Relaxed point defects in Mo2C (P-31m)

Each is one defect in a periodic cell, named by the atoms that it adds and removes. Nearby atoms may have rearranged, and its site needn't be the most stable one. Unless it was free, the lattice is the bulk crystal's, which may come from another functional.

O in place of one C atom (C23Mo48O), relaxed in r2SCAN:
72
Lattice="0 0 -9.5116 -5.2141 -9.031 0 -5.2141 9.031 0" pbc="T T T"
Mo -3.463 -5.998 -8.303
Mo -6.091 -4.519 -8.324
Mo -3.469 -3.015 -8.324
Mo -0.899 -1.557 -8.344
Mo -6.082 -1.497 -8.324
Mo -8.631 0 -8.344
Mo -3.502 0 -8.303
Mo -6.082 1.497 -8.324
Mo -0.899 1.557 -8.344
Mo -3.469 3.015 -8.324
Mo -6.091 4.519 -8.324
Mo -3.463 5.998 -8.303
C -5.229 -6.034 -7.137
C -5.214 -3.01 -7.137
C -7.825 -1.486 -7.137
C -2.588 -1.512 -7.137
C -7.825 1.486 -7.137
C -2.588 1.512 -7.137
C -5.214 3.01 -7.137
C -5.229 6.034 -7.137
Mo -4.352 -7.538 -5.94
Mo -4.341 -4.517 -5.942
Mo -6.956 -3.013 -5.942
Mo -1.734 -3.003 -5.923
Mo -4.346 -1.5 -5.942
Mo -6.961 0 -5.923
Mo -1.724 0 -5.94
Mo -4.346 1.5 -5.942
Mo -6.956 3.013 -5.942
Mo -1.734 3.003 -5.923
Mo -4.341 4.517 -5.942
Mo -4.352 7.538 -5.94
C -2.607 -4.516 -4.756
C -5.214 0 -4.756
C 0 0 -4.756
C -2.607 4.516 -4.756
Mo -3.481 -6.028 -3.588
Mo -6.088 -4.517 -3.57
Mo -3.472 -3.013 -3.57
Mo -6.082 -1.5 -3.57
Mo -0.862 -1.493 -3.571
Mo -8.704 0 -3.571
Mo -3.467 0 -3.588
Mo -6.082 1.5 -3.57
Mo -0.862 1.493 -3.571
Mo -3.472 3.013 -3.57
Mo -6.088 4.517 -3.57
Mo -3.481 6.028 -3.588
C -5.199 -6.034 -2.375
C -5.214 -3.01 -2.374
C -7.84 -1.512 -2.375
C -2.603 -1.486 -2.375
C -7.84 1.512 -2.375
C -2.603 1.486 -2.375
C -5.214 3.01 -2.374
C -5.199 6.034 -2.375
Mo -4.315 -7.474 -1.168
Mo -4.337 -4.519 -1.188
Mo -6.959 -3.015 -1.188
Mo -1.751 -3.033 -1.209
Mo -4.346 -1.497 -1.188
Mo -6.926 0 -1.209
Mo -1.798 0 -1.168
Mo -4.346 1.497 -1.188
Mo -6.959 3.015 -1.188
Mo -1.751 3.033 -1.209
Mo -4.337 4.519 -1.188
Mo -4.315 7.474 -1.168
C -2.607 -4.516 0
C -5.214 0 0
O 0 0 0
C -2.607 4.516 0

Cu in place of one Mo atom (C24CuMo47), relaxed in r2SCAN:
72
Lattice="0 0 -9.5116 -5.2141 -9.031 0 -5.2141 9.031 0" pbc="T T T"
C -5.222 0 -9.466
C -10.384 0 -9.423
Cu -8.568 0 -8.472
Mo -0.917 -1.532 -8.371
Mo -0.917 1.532 -8.371
Mo -3.473 -5.998 -8.308
Mo -6.108 -4.522 -8.319
Mo -3.472 -3.024 -8.32
Mo -6.12 -1.533 -8.322
Mo -3.483 0 -8.316
Mo -6.12 1.533 -8.322
Mo -3.472 3.024 -8.32
Mo -6.108 4.522 -8.319
Mo -3.473 5.998 -8.308
C -7.856 -1.494 -7.167
C -7.856 1.494 -7.167
C -5.225 -6.051 -7.14
C -5.219 -3.009 -7.13
C -2.611 -1.499 -7.119
C -2.611 1.499 -7.119
C -5.219 3.009 -7.13
C -5.225 6.051 -7.14
Mo -4.33 -4.522 -5.955
Mo -6.958 0 -5.973
Mo -4.33 4.522 -5.955
Mo -6.946 -3.006 -5.935
Mo -1.746 -3.005 -5.942
Mo -9.495 -1.554 -5.902
Mo -4.353 -1.503 -5.927
Mo -1.746 0 -5.915
Mo -4.353 1.503 -5.927
Mo -9.495 1.554 -5.902
Mo -6.946 3.006 -5.935
Mo -1.746 3.005 -5.942
C -2.609 -4.515 -4.752
C -10.4 0 -4.798
C -5.236 0 -4.761
C -2.609 4.515 -4.752
Mo -6.066 -7.534 -3.563
Mo -6.071 -4.524 -3.577
Mo -8.683 -3.01 -3.581
Mo -3.481 -3.007 -3.578
Mo -6.079 -1.508 -3.568
Mo -8.707 0 -3.555
Mo -3.479 0 -3.57
Mo -6.079 1.508 -3.568
Mo -8.683 3.01 -3.581
Mo -3.481 3.007 -3.578
Mo -6.071 4.524 -3.577
Mo -6.066 7.534 -3.563
C -5.209 -6.031 -2.36
C -5.223 -3.012 -2.375
C -7.829 -1.503 -2.366
C -2.61 -1.506 -2.387
C -7.829 1.503 -2.366
C -2.61 1.506 -2.387
C -5.223 3.012 -2.375
C -5.209 6.031 -2.36
Mo -6.869 0 -1.257
Mo -4.367 -7.563 -1.164
Mo -4.355 -4.515 -1.188
Mo -6.955 -2.986 -1.165
Mo -1.73 -2.987 -1.167
Mo -4.354 -1.494 -1.18
Mo -1.734 0 -1.204
Mo -4.354 1.494 -1.18
Mo -6.955 2.986 -1.165
Mo -1.73 2.987 -1.167
Mo -4.355 4.515 -1.188
Mo -4.367 7.563 -1.164
C -2.607 -4.509 -0.027
C -2.607 4.509 -0.027

Cu in place of one C atom (C23CuMo48), relaxed in r2SCAN:
72
Lattice="0 0 -9.5116 -5.2141 -9.031 0 -5.2141 9.031 0" pbc="T T T"
Mo -6.101 -4.328 -8.468
Mo -1.022 1.395 -8.468
Mo -8.518 2.932 -8.468
Mo -3.481 -3.014 -8.324
Mo -6.101 -1.481 -8.328
Mo -8.691 0.006 -8.324
Mo -3.488 -0.027 -8.328
Mo -6.054 1.508 -8.328
Mo -3.471 3.008 -8.324
Mo -6.077 4.522 -8.336
Mo -3.485 6.022 -8.336
Mo -6.08 7.517 -8.336
Cu -5.214 -6.021 -7.134
C -5.214 -2.971 -7.134
C -7.837 -1.514 -7.134
C -2.591 -1.514 -7.134
C -7.787 1.486 -7.134
C -2.641 1.486 -7.134
C -5.214 3.028 -7.134
C -5.214 6.021 -7.134
Mo -6.947 -3.014 -5.943
Mo -4.328 -1.481 -5.939
Mo -6.94 -0.027 -5.939
Mo -1.737 0.006 -5.943
Mo -4.374 1.508 -5.939
Mo -6.958 3.008 -5.943
Mo -4.351 4.522 -5.932
Mo -6.943 6.022 -5.932
Mo -4.348 7.517 -5.932
Mo -4.327 -4.328 -5.8
Mo -9.406 1.395 -5.8
Mo -1.91 2.932 -5.8
C -5.214 0 -4.753
C -7.83 -4.487 -4.728
C -0.02 -0.022 -4.728
C -7.792 4.509 -4.728
Mo -6.06 -4.502 -3.584
Mo -6.09 -1.491 -3.572
Mo -3.485 -0.013 -3.572
Mo -6.067 1.504 -3.572
Mo -0.892 1.518 -3.584
Mo -8.69 2.984 -3.584
Mo -6.08 4.519 -3.565
Mo -3.481 6.022 -3.565
Mo -6.082 7.521 -3.565
Mo -3.475 -3.01 -3.548
Mo -8.69 -0.001 -3.548
Mo -3.477 3.011 -3.548
C -5.214 -6.021 -2.378
C -5.214 -2.994 -2.378
C -7.82 -1.504 -2.378
C -2.609 -1.504 -2.378
C -7.807 1.497 -2.378
C -2.621 1.497 -2.378
C -5.214 3.009 -2.378
C -5.214 6.021 -2.378
Mo -4.368 -4.502 -1.171
Mo -6.953 -3.01 -1.208
Mo -4.338 -1.491 -1.184
Mo -6.943 -0.013 -1.184
Mo -1.738 -0.001 -1.208
Mo -9.536 1.518 -1.171
Mo -4.361 1.504 -1.184
Mo -6.951 3.011 -1.208
Mo -1.739 2.984 -1.171
Mo -4.348 4.519 -1.191
Mo -6.947 6.022 -1.191
Mo -4.347 7.521 -1.191
C -2.598 -4.487 -0.028
C -10.408 -0.022 -0.028
C -5.214 0 -0.003
C -2.636 4.509 -0.028

Bi in place of one Mo atom (BiC24Mo47), relaxed in r2SCAN:
72
Lattice="0 0 -9.5116 -5.2141 -9.031 0 -5.2141 9.031 0" pbc="T T T"
C -5.22 0 -9.444
Bi -8.68 0 -8.481
Mo -0.941 -1.536 -8.404
Mo -0.941 1.536 -8.404
Mo -6.078 -4.536 -8.322
Mo -8.631 -3.105 -8.256
Mo -3.442 -3.023 -8.308
Mo -6.056 -1.563 -8.286
Mo -3.459 0 -8.317
Mo -6.056 1.563 -8.286
Mo -3.442 3.023 -8.308
Mo -8.631 3.105 -8.256
Mo -6.078 4.536 -8.322
C -5.214 -6.067 -7.155
C -5.214 6.067 -7.155
C -5.17 -3.035 -7.123
C -2.596 -1.496 -7.118
C -2.596 1.496 -7.118
C -5.17 3.035 -7.123
C -7.716 -1.641 -7.002
C -7.716 1.641 -7.002
Mo -4.301 -4.538 -5.956
Mo -4.301 4.538 -5.956
Mo -6.932 -6.029 -5.934
Mo -6.862 -3.067 -5.881
Mo -9.48 -1.548 -5.902
Mo -4.316 -1.516 -5.906
Mo -6.886 0 -5.926
Mo -1.757 0 -5.915
Mo -9.48 1.548 -5.902
Mo -4.316 1.516 -5.906
Mo -6.862 3.067 -5.881
Mo -6.932 6.029 -5.934
C -10.404 0 -4.818
C -5.22 0 -4.751
C -2.604 -4.489 -4.731
C -2.604 4.489 -4.731
Mo -3.492 -6.024 -3.603
Mo -3.517 -3.018 -3.584
Mo -0.887 -1.497 -3.607
Mo -8.712 0 -3.573
Mo -3.485 0 -3.6
Mo -0.887 1.497 -3.607
Mo -3.517 3.018 -3.584
Mo -3.492 6.024 -3.603
Mo -6.088 -4.526 -3.55
Mo -6.081 -1.493 -3.541
Mo -6.081 1.493 -3.541
Mo -6.088 4.526 -3.55
C -5.225 -6.026 -2.389
C -5.233 -3.023 -2.354
C -7.848 -1.508 -2.373
C -2.651 -1.535 -2.421
C -7.848 1.508 -2.373
C -2.651 1.535 -2.421
C -5.233 3.023 -2.354
C -5.225 6.026 -2.389
Mo -1.894 0 -1.252
Mo -4.405 -7.504 -1.243
Mo -4.367 -4.527 -1.167
Mo -6.984 -3.001 -1.173
Mo -1.759 -3.012 -1.198
Mo -4.386 -1.495 -1.181
Mo -6.888 0 -1.238
Mo -4.386 1.495 -1.181
Mo -6.984 3.001 -1.173
Mo -1.759 3.012 -1.198
Mo -4.367 4.527 -1.167
Mo -4.405 7.504 -1.243
C -0.24 0 -0.197
C -7.808 -4.531 -0.028
C -7.808 4.531 -0.028

Bi in place of one C atom (BiC23Mo48), relaxed in r2SCAN:
72
Lattice="0 0 -9.5116 -5.2141 -9.031 0 -5.2141 9.031 0" pbc="T T T"
Mo -6.133 -4.124 -8.589
Mo -1.183 1.267 -8.589
Mo -8.326 2.857 -8.589
Mo -6.059 4.53 -8.352
Mo -3.5 6.034 -8.352
Mo -6.083 7.498 -8.352
Mo -3.469 -3.005 -8.327
Mo -6.117 -1.456 -8.335
Mo -3.502 -0.054 -8.335
Mo -8.689 -0.008 -8.327
Mo -6.023 1.51 -8.335
Mo -3.484 3.014 -8.327
Bi -5.214 -6.021 -7.134
C -5.214 -2.904 -7.134
C -7.852 -1.523 -7.134
C -2.576 -1.523 -7.134
C -7.729 1.452 -7.134
C -2.699 1.452 -7.134
C -5.214 3.046 -7.134
C -5.214 6.021 -7.134
Mo -6.959 -3.005 -5.941
Mo -4.311 -1.456 -5.933
Mo -6.926 -0.054 -5.933
Mo -1.739 -0.008 -5.941
Mo -4.405 1.51 -5.933
Mo -6.944 3.014 -5.941
Mo -4.369 4.53 -5.916
Mo -6.928 6.034 -5.916
Mo -4.346 7.498 -5.916
Mo -4.296 -4.124 -5.679
Mo -9.245 1.266 -5.679
Mo -2.102 2.857 -5.679
C -7.843 -4.443 -4.716
C -0.052 -0.056 -4.716
C -5.214 0 -4.737
C -7.747 4.498 -4.716
Mo -6.086 -4.491 -3.56
Mo -8.696 -2.992 -3.551
Mo -6.087 -1.505 -3.581
Mo -0.882 -1.52 -3.551
Mo -3.474 -0.003 -3.581
Mo -6.081 1.509 -3.581
Mo -0.889 1.49 -3.56
Mo -8.668 3.001 -3.56
Mo -6.064 4.512 -3.551
Mo -3.456 -3.038 -3.491
Mo -8.724 -0.004 -3.491
Mo -3.462 3.042 -3.491
C -5.214 -6.021 -2.378
C -5.214 -2.983 -2.378
C -7.799 -1.492 -2.378
C -2.629 -1.492 -2.378
C -7.798 1.492 -2.378
C -2.631 1.492 -2.378
C -5.214 2.985 -2.378
C -5.214 6.021 -2.378
Mo -6.972 -3.038 -1.264
Mo -1.704 -0.004 -1.264
Mo -6.966 3.042 -1.264
Mo -4.342 -4.491 -1.196
Mo -1.732 -2.992 -1.204
Mo -9.546 -1.52 -1.204
Mo -4.341 -1.505 -1.175
Mo -6.954 -0.003 -1.175
Mo -9.54 1.49 -1.196
Mo -4.347 1.509 -1.175
Mo -1.761 3.001 -1.196
Mo -4.364 4.512 -1.204
C -2.585 -4.443 -0.039
C -10.376 -0.056 -0.039
C -5.214 0 -0.019
C -2.681 4.498 -0.039

Pd in place of one Mo atom (C24Mo47Pd), relaxed in r2SCAN:
72
Lattice="0 0 -9.5116 -5.2141 -9.031 0 -5.2141 9.031 0" pbc="T T T"
C -5.232 0 -9.454
C -0.004 0 -9.474
Mo -0.92 -1.537 -8.386
Pd -8.625 0 -8.44
Mo -0.92 1.537 -8.386
Mo -6.107 -4.526 -8.32
Mo -8.673 -3.025 -8.304
Mo -3.471 -3.025 -8.321
Mo -6.102 -1.547 -8.317
Mo -3.479 0 -8.322
Mo -6.102 1.547 -8.317
Mo -8.673 3.025 -8.304
Mo -3.471 3.025 -8.321
Mo -6.107 4.526 -8.32
C -5.221 -6.06 -7.146
C -5.208 -3.017 -7.129
C -7.824 -1.541 -7.114
C -2.607 -1.498 -7.129
C -7.824 1.541 -7.114
C -2.607 1.498 -7.129
C -5.208 3.017 -7.129
C -5.221 6.06 -7.146
Mo -4.321 -4.526 -5.957
Mo -6.945 0 -5.968
Mo -4.321 4.526 -5.957
Mo -6.913 -3.031 -5.908
Mo -1.741 -3.001 -5.942
Mo -9.493 -1.573 -5.877
Mo -4.342 -1.505 -5.925
Mo -1.742 0 -5.923
Mo -4.342 1.505 -5.925
Mo -9.493 1.573 -5.877
Mo -6.913 3.031 -5.908
Mo -1.741 3.001 -5.942
C -10.404 0 -4.804
C -5.227 0 -4.765
C -2.611 -4.504 -4.746
C -2.611 4.504 -4.746
Mo -6.07 -7.535 -3.568
Mo -6.074 -4.522 -3.575
Mo -8.687 -3.011 -3.58
Mo -3.485 -3.004 -3.58
Mo -6.078 -1.505 -3.57
Mo -3.48 0 -3.575
Mo -6.078 1.505 -3.57
Mo -8.687 3.011 -3.58
Mo -3.485 3.004 -3.58
Mo -6.074 4.522 -3.575
Mo -6.07 7.535 -3.568
Mo -8.72 0 -3.549
C -5.215 -6.02 -2.366
C -5.225 -3.01 -2.375
C -7.83 -1.505 -2.368
C -2.618 -1.509 -2.392
C -7.83 1.505 -2.368
C -2.618 1.509 -2.392
C -5.225 3.01 -2.375
C -5.215 6.02 -2.366
Mo -6.846 0 -1.276
Mo -4.388 -7.551 -1.195
Mo -4.36 -4.504 -1.188
Mo -6.963 -2.987 -1.168
Mo -1.735 -2.993 -1.173
Mo -4.364 -1.492 -1.181
Mo -1.767 0 -1.221
Mo -4.364 1.492 -1.181
Mo -6.963 2.987 -1.168
Mo -1.735 2.993 -1.173
Mo -4.36 4.504 -1.188
Mo -4.388 7.551 -1.195
C -2.609 -4.512 -0.024
C -2.609 4.512 -0.024

Pd in place of one C atom (C23Mo48Pd), relaxed in r2SCAN:
72
Lattice="0 0 -9.5116 -5.2141 -9.031 0 -5.2141 9.031 0" pbc="T T T"
Mo -6.08 -4.225 -8.544
Mo -1.123 1.363 -8.544
Mo -8.44 2.862 -8.544
Mo -3.481 -2.997 -8.332
Mo -6.11 -1.466 -8.329
Mo -8.676 -0.002 -8.332
Mo -3.497 -0.043 -8.329
Mo -6.036 1.509 -8.329
Mo -3.485 2.999 -8.332
Mo -6.072 4.525 -8.343
Mo -3.49 6.025 -8.343
Mo -6.08 7.512 -8.343
Pd -5.214 -6.021 -7.134
C -5.214 -2.945 -7.134
C -7.843 -1.518 -7.134
C -2.585 -1.518 -7.134
C -7.765 1.473 -7.134
C -2.663 1.473 -7.134
C -5.214 3.036 -7.134
C -5.214 6.021 -7.134
Mo -6.947 -2.997 -5.936
Mo -4.318 -1.466 -5.938
Mo -6.931 -0.043 -5.938
Mo -1.752 -0.002 -5.936
Mo -4.392 1.509 -5.938
Mo -6.943 2.999 -5.936
Mo -4.356 4.525 -5.925
Mo -6.939 6.025 -5.925
Mo -4.348 7.512 -5.925
Mo -4.349 -4.225 -5.723
Mo -9.305 1.363 -5.723
Mo -1.988 2.862 -5.723
C -7.825 -4.48 -4.73
C -5.214 0 -4.741
C -0.029 -0.022 -4.73
C -7.788 4.501 -4.73
Mo -6.053 -4.498 -3.586
Mo -6.094 -1.496 -3.575
Mo -3.479 -0.014 -3.575
Mo -6.07 1.51 -3.575
Mo -0.899 1.522 -3.586
Mo -8.69 2.975 -3.586
Mo -6.078 4.518 -3.562
Mo -3.481 6.024 -3.562
Mo -6.083 7.52 -3.562
Mo -3.466 -3.018 -3.524
Mo -8.702 -0.005 -3.524
Mo -3.475 3.023 -3.524
C -5.214 -6.021 -2.378
C -5.214 -2.987 -2.378
C -7.816 -1.502 -2.378
C -2.612 -1.502 -2.378
C -7.801 1.494 -2.378
C -2.627 1.494 -2.378
C -5.214 3.005 -2.378
C -5.214 6.021 -2.378
Mo -4.375 -4.498 -1.17
Mo -6.962 -3.018 -1.232
Mo -4.334 -1.496 -1.18
Mo -6.949 -0.014 -1.18
Mo -1.726 -0.005 -1.232
Mo -9.529 1.522 -1.17
Mo -4.359 1.51 -1.18
Mo -6.953 3.023 -1.232
Mo -1.738 2.975 -1.17
Mo -4.35 4.518 -1.194
Mo -6.947 6.024 -1.194
Mo -4.345 7.52 -1.194
C -2.603 -4.48 -0.025
C -10.399 -0.022 -0.025
C -5.214 0 -0.015
C -2.64 4.501 -0.025

In in place of one Mo atom (C24InMo47), relaxed in r2SCAN:
72
Lattice="0 0 -9.5116 -5.2141 -9.031 0 -5.2141 9.031 0" pbc="T T T"
C -5.205 0 -9.462
In -8.612 0 -8.489
Mo -0.926 -1.538 -8.38
Mo -0.926 1.538 -8.38
Mo -3.447 -5.968 -8.283
Mo -6.094 -4.528 -8.32
Mo -3.455 -3.024 -8.315
Mo -6.073 -1.547 -8.306
Mo -3.468 0 -8.313
Mo -6.073 1.547 -8.306
Mo -3.455 3.024 -8.315
Mo -6.094 4.528 -8.32
Mo -3.447 5.968 -8.283
C -5.222 -6.051 -7.143
C -5.19 -3.027 -7.124
C -7.774 -1.579 -7.067
C -2.602 -1.5 -7.118
C -2.602 1.5 -7.118
C -7.774 1.579 -7.067
C -5.19 3.027 -7.124
C -5.222 6.051 -7.143
Mo -4.318 -4.53 -5.955
Mo -4.318 4.53 -5.955
Mo -6.944 -6.031 -5.93
Mo -6.906 -3.034 -5.909
Mo -9.502 -1.537 -5.91
Mo -4.334 -1.509 -5.917
Mo -6.911 0 -5.941
Mo -1.749 0 -5.91
Mo -9.502 1.537 -5.91
Mo -4.334 1.509 -5.917
Mo -6.906 3.034 -5.909
Mo -6.944 6.031 -5.93
C -10.406 0 -4.795
C -5.226 0 -4.753
C -2.606 -4.504 -4.744
C -2.606 4.504 -4.744
Mo -3.474 -6.019 -3.586
Mo -6.083 -4.525 -3.561
Mo -3.501 -3.017 -3.583
Mo -6.082 -1.504 -3.556
Mo -0.875 -1.503 -3.59
Mo -8.705 0 -3.565
Mo -3.483 0 -3.592
Mo -6.082 1.504 -3.556
Mo -0.875 1.503 -3.59
Mo -3.501 3.017 -3.583
Mo -6.083 4.525 -3.561
Mo -3.474 6.019 -3.586
C -5.217 -6.028 -2.375
C -5.226 -3.018 -2.365
C -7.837 -1.503 -2.365
C -2.633 -1.525 -2.408
C -7.837 1.503 -2.365
C -2.633 1.525 -2.408
C -5.226 3.018 -2.365
C -5.217 6.028 -2.375
Mo -4.395 -7.536 -1.21
Mo -4.361 -4.523 -1.176
Mo -6.964 -2.996 -1.171
Mo -1.749 -3.006 -1.188
Mo -4.365 -1.5 -1.18
Mo -6.871 0 -1.246
Mo -1.817 0 -1.235
Mo -4.365 1.5 -1.18
Mo -6.964 2.996 -1.171
Mo -1.749 3.006 -1.188
Mo -4.361 4.523 -1.176
Mo -4.395 7.536 -1.21
C -0.157 0 -0.086
C -7.816 -4.522 -0.024
C -7.816 4.522 -0.024

In in place of one C atom (C23InMo48), relaxed in r2SCAN:
72
Lattice="0 0 -9.5116 -5.2141 -9.031 0 -5.2141 9.031 0" pbc="T T T"
Mo -6.108 -4.175 -8.585
Mo -1.152 1.314 -8.585
Mo -8.383 2.861 -8.585
Mo -3.47 -3.018 -8.317
Mo -6.109 -1.456 -8.324
Mo -8.7 -0.001 -8.317
Mo -3.506 -0.047 -8.324
Mo -6.028 1.503 -8.324
Mo -3.472 3.02 -8.317
Mo -6.063 4.529 -8.347
Mo -3.497 6.031 -8.347
Mo -6.081 7.502 -8.347
In -5.214 -6.021 -7.134
C -5.214 -2.933 -7.134
C -7.849 -1.521 -7.134
C -2.579 -1.521 -7.134
C -7.754 1.466 -7.134
C -2.674 1.466 -7.134
C -5.214 3.042 -7.134
C -5.214 6.021 -7.134
Mo -6.958 -3.018 -5.951
Mo -1.728 -0.001 -5.951
Mo -6.956 3.02 -5.951
Mo -4.319 -1.456 -5.944
Mo -6.923 -0.047 -5.944
Mo -4.4 1.503 -5.944
Mo -4.365 4.529 -5.92
Mo -6.931 6.031 -5.92
Mo -4.347 7.502 -5.92
Mo -4.32 -4.175 -5.682
Mo -9.276 1.314 -5.682
Mo -2.045 2.861 -5.682
C -7.84 -4.454 -4.719
C -5.214 0 -4.74
C -0.044 -0.047 -4.719
C -7.758 4.501 -4.719
Mo -6.079 -4.494 -3.564
Mo -8.694 -2.998 -3.553
Mo -6.092 -1.502 -3.583
Mo -0.878 -1.514 -3.553
Mo -3.474 -0.01 -3.583
Mo -6.076 1.512 -3.583
Mo -0.89 1.498 -3.564
Mo -8.673 2.996 -3.564
Mo -6.071 4.513 -3.553
Mo -3.464 -3.026 -3.511
Mo -8.71 -0.002 -3.511
Mo -3.468 3.029 -3.511
C -5.214 -6.021 -2.378
C -5.214 -2.978 -2.378
C -7.805 -1.496 -2.378
C -2.623 -1.496 -2.378
C -7.793 1.489 -2.378
C -2.635 1.489 -2.378
C -5.214 2.992 -2.378
C -5.214 6.021 -2.378
Mo -4.349 -4.494 -1.192
Mo -6.964 -3.026 -1.245
Mo -1.734 -2.998 -1.203
Mo -9.551 -1.514 -1.203
Mo -4.336 -1.502 -1.173
Mo -6.954 -0.01 -1.173
Mo -1.718 -0.002 -1.245
Mo -9.538 1.498 -1.192
Mo -4.352 1.512 -1.173
Mo -6.96 3.029 -1.245
Mo -1.755 2.996 -1.192
Mo -4.357 4.513 -1.203
C -2.588 -4.454 -0.037
C -10.384 -0.047 -0.037
C -5.214 0 -0.016
C -2.67 4.501 -0.037

Ir in place of one Mo atom (C24IrMo47), relaxed in r2SCAN:
72
Lattice="0 0 -9.5116 -5.2141 -9.031 0 -5.2141 9.031 0" pbc="T T T"
C -10.407 0 -9.51
C -5.225 0 -9.479
Mo -6.078 -7.531 -8.341
Mo -6.096 -4.522 -8.321
Mo -8.68 -2.995 -8.325
Mo -3.484 -3.02 -8.327
Mo -6.096 -1.52 -8.319
Ir -8.767 0 -8.304
Mo -3.477 0 -8.331
Mo -6.096 1.52 -8.319
Mo -8.68 2.995 -8.325
Mo -3.484 3.02 -8.327
Mo -6.096 4.522 -8.321
Mo -6.078 7.531 -8.341
C -5.213 -6.028 -7.137
C -5.218 -3.011 -7.132
C -7.842 -1.503 -7.139
C -2.604 -1.504 -7.145
C -7.842 1.503 -7.139
C -2.604 1.504 -7.145
C -5.218 3.011 -7.132
C -5.213 6.028 -7.137
Mo -6.928 0 -5.954
Mo -4.324 -7.48 -5.898
Mo -4.335 -4.518 -5.944
Mo -6.93 -3.019 -5.915
Mo -1.746 -3.013 -5.943
Mo -4.341 -1.504 -5.937
Mo -1.736 0 -5.941
Mo -4.341 1.504 -5.937
Mo -6.93 3.019 -5.915
Mo -1.746 3.013 -5.943
Mo -4.335 4.518 -5.944
Mo -4.324 7.48 -5.898
C -2.61 -4.511 -4.751
C -10.423 0 -4.781
C -5.21 0 -4.76
C -2.61 4.511 -4.751
Mo -6.07 -7.528 -3.573
Mo -3.473 -6.014 -3.575
Mo -6.08 -4.516 -3.578
Mo -3.473 -3.005 -3.574
Mo -6.074 -1.502 -3.575
Mo -8.706 0 -3.567
Mo -3.473 0 -3.571
Mo -6.074 1.502 -3.575
Mo -3.473 3.005 -3.574
Mo -6.08 4.516 -3.578
Mo -3.473 6.014 -3.575
Mo -6.07 7.528 -3.573
C -5.214 -6.02 -2.368
C -5.219 -3.008 -2.38
C -7.822 -1.504 -2.381
C -2.607 -1.505 -2.378
C -7.822 1.504 -2.381
C -2.607 1.505 -2.378
C -5.219 3.008 -2.38
C -5.214 6.02 -2.368
Mo -4.359 -7.532 -1.194
Mo -6.942 -6.028 -1.172
Mo -4.342 -4.5 -1.194
Mo -6.963 -3.002 -1.179
Mo -4.361 -1.494 -1.187
Mo -6.888 0 -1.248
Mo -1.758 0 -1.203
Mo -4.361 1.494 -1.187
Mo -6.963 3.002 -1.179
Mo -4.342 4.5 -1.194
Mo -6.942 6.028 -1.172
Mo -4.359 7.532 -1.194
C -2.613 -4.517 -0.003
C -2.613 4.517 -0.003

Ir in place of one C atom (C23IrMo48), relaxed in r2SCAN:
72
Lattice="0 0 -9.5116 -5.2141 -9.031 0 -5.2141 9.031 0" pbc="T T T"
Mo -6.065 -4.226 -8.516
Mo -1.128 1.376 -8.516
Mo -8.449 2.85 -8.516
Mo -3.485 -2.98 -8.342
Mo -6.114 -1.451 -8.336
Mo -3.508 -0.054 -8.336
Mo -8.659 -0.007 -8.342
Mo -6.02 1.504 -8.336
Mo -3.498 2.987 -8.342
Mo -6.071 4.522 -8.342
Mo -3.487 6.028 -8.342
Mo -6.084 7.512 -8.342
Ir -5.214 -6.021 -7.134
C -5.214 -2.908 -7.134
C -7.841 -1.517 -7.134
C -2.587 -1.517 -7.134
C -7.732 1.454 -7.134
C -2.696 1.454 -7.134
C -5.214 3.033 -7.134
C -5.214 6.021 -7.134
Mo -6.943 -2.98 -5.925
Mo -4.314 -1.451 -5.932
Mo -6.92 -0.054 -5.932
Mo -1.769 -0.007 -5.925
Mo -4.408 1.504 -5.932
Mo -6.93 2.987 -5.925
Mo -4.357 4.522 -5.925
Mo -6.941 6.028 -5.925
Mo -4.344 7.512 -5.925
Mo -4.363 -4.226 -5.752
Mo -9.3 1.376 -5.752
Mo -1.98 2.85 -5.752
C -7.82 -4.489 -4.745
C -5.214 0 -4.716
C -0.023 -0.012 -4.745
C -7.799 4.502 -4.745
Mo -6.068 -4.494 -3.574
Mo -6.099 -1.506 -3.578
Mo -3.467 -0.014 -3.578
Mo -6.076 1.52 -3.578
Mo -0.895 1.507 -3.574
Mo -8.679 2.987 -3.574
Mo -6.081 4.519 -3.564
Mo -3.48 6.021 -3.564
Mo -6.081 7.523 -3.564
Mo -3.461 -3.018 -3.524
Mo -8.705 -0.01 -3.524
Mo -3.477 3.028 -3.524
C -5.214 -6.021 -2.378
C -5.214 -2.99 -2.378
C -7.82 -1.504 -2.378
C -2.609 -1.504 -2.378
C -7.803 1.495 -2.378
C -2.625 1.495 -2.378
C -5.214 3.009 -2.378
C -5.214 6.021 -2.378
Mo -4.36 -4.494 -1.182
Mo -6.968 -3.018 -1.232
Mo -4.329 -1.506 -1.178
Mo -6.961 -0.014 -1.178
Mo -1.724 -0.01 -1.232
Mo -9.533 1.507 -1.182
Mo -4.352 1.52 -1.178
Mo -6.951 3.028 -1.232
Mo -1.749 2.987 -1.182
Mo -4.347 4.519 -1.192
Mo -6.948 6.021 -1.192
Mo -4.347 7.523 -1.192
C -2.608 -4.489 -0.01
C -10.405 -0.012 -0.01
C -5.214 0 -0.04
C -2.629 4.502 -0.01
